Relaxed point defects in GaLi4Pd3 (R-3m)

Each is one defect in a periodic cell, named by the atoms that it adds and removes. Nearby atoms may have rearranged, and its site needn't be the most stable one. Unless it was free, the lattice is the bulk crystal's, which may come from another functional.

One Li vacancy (Ga8Li31Pd24), relaxed in r2SCAN:
63
Lattice="8.4255 -4.8645 -3.5061 -8.4255 -4.8645 -3.5061 0 9.7289 -3.5061" pbc="T T T"
Ga 0 0 -10.435
Ga 0 -4.876 -8.757
Ga -4.223 2.438 -8.757
Ga 4.223 2.438 -8.757
Li -1.959 -1.131 -8.703
Li 1.959 -1.131 -8.703
Li 0 2.262 -8.703
Pd 0 -7.316 -7.867
Pd -2.092 -3.623 -7.889
Pd 2.092 -3.623 -7.889
Pd -4.184 0 -7.889
Pd 4.184 0 -7.889
Pd -2.092 3.623 -7.889
Pd 2.092 3.623 -7.889
Pd -6.335 3.658 -7.867
Pd 6.335 3.658 -7.867
Li 0 -2.262 -7.074
Li -1.959 1.131 -7.074
Li 1.959 1.131 -7.074
Li -2.098 -6.061 -7.018
Li 2.098 -6.061 -7.018
Li -6.298 1.213 -7.018
Li 6.298 1.213 -7.018
Li -4.199 4.848 -7.018
Li 4.199 4.848 -7.018
Pd -4.211 -4.864 -6.136
Li 0 -4.864 -6.136
Pd 4.211 -4.864 -6.136
Pd -6.318 -1.214 -6.136
Pd -2.155 -1.244 -6.072
Pd 2.155 -1.244 -6.072
Pd 6.318 -1.214 -6.136
Li -4.213 2.432 -6.136
Li 4.213 2.432 -6.136
Pd 0 2.488 -6.072
Pd -2.107 6.079 -6.136
Pd 2.107 6.079 -6.136
Li -2.098 -3.668 -5.253
Li 2.098 -3.668 -5.253
Li -4.226 0.017 -5.253
Ga 0 0 -5.343
Li 4.226 0.017 -5.253
Li -2.128 3.651 -5.253
Li 2.128 3.651 -5.253
Li -4.213 -2.432 -4.383
Pd 0 -2.413 -4.404
Li 4.213 -2.432 -4.383
Pd -2.09 1.207 -4.404
Pd 2.09 1.207 -4.404
Li 0 4.864 -4.383
Ga 0 -4.853 -3.514
Li -2.113 -1.22 -3.481
Li 2.113 -1.22 -3.481
Ga -4.203 2.427 -3.514
Li 0 2.439 -3.481
Ga 4.203 2.427 -3.514
Pd -6.271 -3.62 -2.693
Pd 6.271 -3.62 -2.693
Pd 0 7.241 -2.693
Li 0 0 -2.63
Li 0 -2.439 -1.778
Li -2.113 1.22 -1.778
Li 2.113 1.22 -1.778

One Pd vacancy (Ga8Li32Pd23), relaxed in r2SCAN:
63
Lattice="8.4255 -4.8645 -3.5061 -8.4255 -4.8645 -3.5061 0 9.7289 -3.5061" pbc="T T T"
Pd -2.105 1.211 -9.636
Li -2.078 -1.217 -8.757
Li -0.016 2.444 -8.749
Li 0.043 0 -7.889
Pd 2.128 3.601 -7.881
Pd 6.297 3.601 -7.881
Pd -6.294 3.67 -7.851
Pd -2.131 3.67 -7.851
Li -2.107 -6.081 -6.99
Li -0.016 -2.444 -7.029
Ga 4.213 -2.404 -6.988
Li -2.078 1.217 -7.02
Li 2.198 1.16 -7.05
Ga 0.011 4.855 -7.015
Ga 8.414 4.855 -7.015
Li -4.213 4.882 -6.907
Pd 2.076 -8.454 -6.173
Li -4.213 2.255 -6.166
Li 0.003 -4.864 -6.136
Pd 2.076 -1.275 -6.098
Pd -2.105 -1.211 -6.142
Pd 0 2.432 -6.136
Li 4.213 2.61 -6.105
Pd 2.105 6.076 -6.13
Li 4.213 -0.018 -5.364
Ga -4.213 -7.286 -5.253
Li -2.107 -3.648 -5.282
Ga -8.414 0.009 -5.257
Ga -0.011 0.009 -5.257
Li 2.078 3.647 -5.251
Li 2.105 -3.679 -5.24
Li 6.32 -3.679 -5.24
Li -4.213 -0.051 -5.233
Li -6.227 3.704 -5.222
Li -2.198 3.704 -5.222
Li 0.016 7.308 -5.242
Li -4.213 -2.488 -4.385
Pd 0 -2.432 -4.383
Li 4.213 -2.377 -4.38
Pd 2.131 1.195 -4.421
Pd 6.294 1.195 -4.421
Pd -6.297 1.263 -4.39
Pd -2.128 1.263 -4.39
Li -0.043 4.864 -4.383
Pd 4.213 4.864 -4.383
Li 4.213 -4.813 -3.532
Li -6.32 -1.185 -3.525
Li -2.105 -1.185 -3.525
Li 2.107 -1.217 -3.483
Li 0.016 2.421 -3.523
Ga 4.213 2.422 -3.512
Li -2.198 6.025 -3.543
Li 2.078 6.082 -3.514
Pd -2.076 -3.59 -2.667
Pd -4.213 0 -2.63
Li -0.003 0 -2.63
Pd 4.213 0 -2.63
Pd -2.076 3.59 -2.592
Pd 2.105 3.653 -2.636
Pd 0 7.297 -2.63
Ga -4.213 -2.461 -1.778
Li 2.107 1.217 -1.776
Pd 0 2.432 -0.877

One Ga vacancy (Ga7Li32Pd24), relaxed in r2SCAN:
63
Lattice="8.4255 -4.8645 -3.5061 -8.4255 -4.8645 -3.5061 0 9.7289 -3.5061" pbc="T T T"
Li -2.118 -1.222 -8.753
Li 2.118 -1.222 -8.753
Li 0 2.446 -8.753
Li 0 0 -8.002
Pd 0 -7.199 -7.801
Pd -6.235 3.6 -7.801
Pd 6.235 3.6 -7.801
Ga -4.213 -2.432 -7.006
Li 0 -2.424 -7.043
Ga 4.212 -2.432 -7.006
Li -2.1 1.213 -7.043
Li 2.099 1.213 -7.043
Ga 0 4.865 -7.006
Li 0 -4.86 -6.139
Pd -2.1 -1.212 -6.125
Pd 2.1 -1.212 -6.125
Li -4.209 2.431 -6.139
Pd 0 2.426 -6.125
Li 4.209 2.431 -6.139
Li -2.127 -3.658 -5.268
Li 2.127 -3.658 -5.268
Li -4.232 -0.012 -5.268
Li 4.231 -0.012 -5.268
Li -2.105 3.672 -5.268
Li 2.104 3.672 -5.268
Ga 0 0 -5.237
Pd -2.105 -6.083 -4.385
Pd 2.105 -6.083 -4.385
Pd 0 -2.482 -4.448
Li -4.177 -2.411 -4.384
Li 4.177 -2.411 -4.384
Pd -6.321 1.219 -4.385
Pd -2.15 1.242 -4.448
Pd 2.15 1.242 -4.448
Pd 6.321 1.219 -4.385
Li 0 4.823 -4.384
Pd -4.216 4.865 -4.385
Pd 4.216 4.865 -4.385
Li -4.179 -4.839 -3.501
Li 4.178 -4.839 -3.501
Li -6.28 -1.199 -3.501
Li 6.28 -1.199 -3.501
Li -2.102 6.039 -3.501
Li 2.101 6.039 -3.501
Li -1.934 -1.116 -3.441
Li 1.934 -1.116 -3.441
Li 0 2.234 -3.441
Pd -6.323 -3.65 -2.668
Pd 6.323 -3.65 -2.668
Pd 0 7.302 -2.668
Pd -2.092 -3.608 -2.626
Pd 2.092 -3.608 -2.626
Pd -4.171 -0.007 -2.626
Pd 4.171 -0.007 -2.626
Pd -2.079 3.617 -2.626
Pd 2.079 3.617 -2.626
Ga -4.234 -2.444 -1.764
Ga 4.234 -2.444 -1.764
Li 0 -2.297 -1.786
Li -1.99 1.149 -1.786
Li 1.99 1.149 -1.786
Ga 0 4.889 -1.764
Li 0 0 -0.187
